Relaxed surfaces of ULaS2 (R-3m)

Miller indices refer to the conventional cell with roughly a = 4.1 Å, c = 20.0 Å. A slab's termination, or an adsorbate's site, needn't be the most stable one. Unless it was free, the lattice is the bulk crystal's, which may come from another functional.

A (10-14) slab (4 La, 8 S and 4 U atoms, net moment 11.5 μB), relaxed in r2SCAN:
16
Lattice="4.0333 0 0 0 8.234 0 0 0 24.3777" pbc="T T F"
S 0 0.136 7.675
S 0 4.099 7.802
La 2.017 6.229 7.993
U 2.017 2.118 8.103
La 0 8.187 10.697
S 2.017 2.107 10.785
U 0 4.098 10.781
S 2.017 6.057 10.796
S 0 4.036 13.582
U 2.017 5.995 13.597
S 0 7.986 13.593
La 2.017 1.906 13.681
U 0 7.975 16.275
La 0 3.864 16.384
S 2.017 5.994 16.576
S 2.017 1.723 16.703

A (10-17) slab (5 La, 10 S and 5 U atoms, net moment 13.3 μB), relaxed in r2SCAN with the first 8 atoms held:
20
Lattice="4.0333 0 0 -2.0166 10.6499 0 0 0 26.1611" pbc="T T F"
U 0 5.446 11.162
S 2.017 3.517 11.657
La 0 1.483 12.276
S 0 10.099 12.896
U 2.017 8.169 13.39
S 0 6.24 13.885
La 2.017 4.206 14.504
S 0 2.172 15.124
La 2.012 6.56 8.045
S -0.011 4.561 8.342
U 2.007 2.779 9.103
S -0.006 0.795 9.332
La -0.005 9.399 10.075
S 2.015 7.39 10.718
U 2.007 0.242 15.655
S 1.994 8.975 16.166
La -0.016 6.951 16.608
S 2.007 4.99 17.428
U -0.013 2.957 17.678
S 2.001 1.213 18.262

A (11-26) slab (6 La, 12 S and 6 U atoms, net moment 20.3 μB), relaxed in r2SCAN:
24
Lattice="6.9987 0 0 2.3236 7.8551 0 0 0 26.0002" pbc="T T F"
S 7.205 4.382 7.939
La 1.231 1.915 8.811
U 2.372 5.733 8.905
S 4.761 7.171 9.405
S 3.591 3.334 9.522
U 5.898 4.739 10.383
La 4.714 0.821 10.458
S 7.061 2.335 11.313
S 8.192 6.125 11.28
U 2.376 3.696 12.133
La 3.562 7.634 12.113
S 4.686 5.067 12.94
S 3.576 1.287 13.06
U 5.886 2.658 13.867
La 7.024 6.575 13.887
S 0.069 0.229 14.721
S 1.201 4.019 14.687
La 3.548 5.533 15.542
U 2.364 1.615 15.617
S 4.671 3.02 16.478
S 5.825 7.038 16.595
U 5.89 0.62 17.095
La 7.031 4.439 17.189
S 1.057 1.972 18.061

A (0001) slab (2 La, 4 S and 2 U atoms, net moment 4.3 μB), relaxed in r2SCAN with the first 4 atoms held:
8
Lattice="4.0333 0 0 2.0166 3.5185 0 0 0 27.3606" pbc="T T F"
S 2.017 1.133 11.029
La 2.017 3.47 12.796
S 4.033 2.288 14.564
U 2.017 1.108 16.168
S 4.033 0.019 7.987
U 4.033 2.35 9.357
S 2.017 3.443 17.761
La 4.033 2.262 19.44

A (1 0 -1 10) slab (6 La, 12 S and 6 U atoms, net moment 20 μB), relaxed in r2SCAN:
24
Lattice="4.0333 0 0 0 13.5574 0 0 0 26.0011" pbc="T T F"
S 2.017 7.789 7.917
U 0 6.172 8.806
La 2.017 12.803 8.898
S 2.017 4.218 9.361
S 0 10.907 9.504
U 2.017 9.137 10.341
La 0 2.392 10.472
S 0 7.343 11.214
S 2.017 0.488 11.386
La 2.017 5.418 12.13
U 0 12.186 12.091
S 2.017 10.381 12.891
S 0 3.533 13.11
U 2.017 1.727 13.91
La 0 8.496 13.871
S 0 13.425 14.615
S 2.017 6.57 14.787
La 2.017 11.521 15.529
U 0 4.776 15.66
S 2.017 3.006 16.497
S 0 9.695 16.64
La 0 1.11 17.103
U 2.017 7.741 17.195
S 0 6.124 18.084
